Relaxed crystal structures

FeV2Se4 (C2/m), relaxed in r2SCAN:
{"group": "I2/m", "cell": {"a": 6.386, "b": 3.665, "c": 11.563, "beta": 91.07}, "sites": [["Fe", "2a", 0, 0, 0], ["V", "4i", 0.9649, 0, 0.2522], ["Se", "4i", 0.3365, 0, 0.3657], ["Se", "4i", 0.3377, 0, 0.885]]}

Fe4Se5 (P4/n), relaxed in r2SCAN:
{"group": "P4/n", "origin": 1, "cell": {"a": 8.631, "c": 5.855}, "sites": [["Fe", "8g", 0.294, 0.0943, -0.0128], ["Se", "8g", 0.1133, 0.2035, 0.2504], ["Se", "2c", 0, 0.5, 0.7641]]}

Mn2Fe2Se5 (P-4), relaxed in r2SCAN:
{"group": "P-4", "cell": {"a": 8.941, "c": 5.816}, "sites": [["Fe", "4h", 0.2903, 0.0952, 0.9835], ["Mn", "4h", 0.2093, 0.4027, 0.0198], ["Se", "4h", 0.109, 0.2006, 0.2489], ["Se", "4h", 0.3843, 0.2881, 0.7475], ["Se", "2g", 0, 0.5, 0.7764]]}

Mn2Fe2Se5 (C2), relaxed in r2SCAN:
{"group": "I2", "cell": {"a": 8.722, "b": 5.622, "c": 9.006, "beta": 89.53}, "sites": [["Fe", "4c", 0.3973, 0, 0.2023], ["Mn", "4c", 0.7938, -0.0246, 0.4002], ["Se", "4c", 0.1916, 0.2272, 0.1108], ["Se", "4c", 0.9102, 0.7374, 0.1963], ["Se", "2b", 0.5, 0.7503, 0]]}

Mn2Fe2Se5 (Cm), relaxed in r2SCAN:
{"group": "Im", "cell": {"a": 19.798, "b": 3.948, "c": 5.809, "beta": 90.23}, "sites": [["Mn", "2a", 0, 0, 0], ["Mn", "2a", 0.2126, 0, 0.5356], ["Fe", "2a", 0.608, 0, 0.556], ["Fe", "2a", 0.392, 0, 0.5324], ["Se", "2a", 0.5006, 0, 0.7637], ["Se", "2a", 0.1086, 0, 0.8035], ["Se", "2a", 0.898, 0, 0.7847], ["Se", "2a", 0.7036, 0, 0.7837], ["Se", "2a", 0.3058, 0, 0.7909]]}

Mn2Fe2Se5 (P1), relaxed in r2SCAN:
{"group": "P1", "cell": {"a": 8.888, "b": 8.965, "c": 6.989, "alpha": 119.77, "beta": 105.06, "gamma": 89.75}, "sites": [["Fe", "1a", 0.29, 0.095, 0], ["Fe", "1a", 0.1022, 0.6709, -0.0176], ["Fe", "1a", 0.7109, 0.8886, 0.9777], ["Fe", "1a", 0.9249, 0.2872, 0.0186], ["Mn", "1a", 0.7775, 0.5688, -0.0119], ["Mn", "1a", 0.5986, 0.1858, 0.9694], ["Mn", "1a", 0.4082, 0.7811, 0.9866], ["Mn", "1a", 0.2146, 0.8852, 0.4887], ["Se", "1a", 0.159, 0.2762, 0.2483], ["Se", "1a", 0.9497, 0.8677, 0.2199], ["Se", "1a", 0.3434, 0.6712, 0.219], ["Se", "1a", 0.7683, 0.4656, 0.2492], ["Se", "1a", 0.5546, 0.081, 0.2264], ["Se", "1a", 0.1513, 0.7924, 0.7523], ["Se", "1a", 0.7613, -0.0003, 0.749], ["Se", "1a", 0.3334, 0.1893, 0.7547], ["Se", "1a", 0.5603, 0.6101, 0.728], ["Se", "1a", 0.9564, 0.3865, 0.7671]]}

Mn2Fe2Se5 (I-4), relaxed in r2SCAN:
{"group": "I-4", "cell": {"a": 8.91, "c": 13.869}, "sites": [["Fe", "8g", 0.2892, 0.0947, 0.9915], ["Mn", "8g", 0.2107, 0.4034, 0.01], ["Se", "8g", 0.1113, 0.1994, 0.1055], ["Se", "8g", 0.3819, 0.2889, 0.8928], ["Se", "4f", 0, 0.5, 0.9081]]}

MnFe2Se4 (I222), relaxed in r2SCAN:
{"group": "I222", "cell": {"a": 5.534, "b": 5.756, "c": 21.974}, "sites": [["Fe", "2a", 0, 0, 0], ["Fe", "2b", 0.5, 0, 0], ["Fe", "4i", 0, 0, 0.1294], ["Mn", "4j", 0, 0.5, 0.251], ["Se", "8k", 0.2399, 0.2403, 0.0603], ["Se", "8k", 0.251, 0.7449, 0.1825]]}
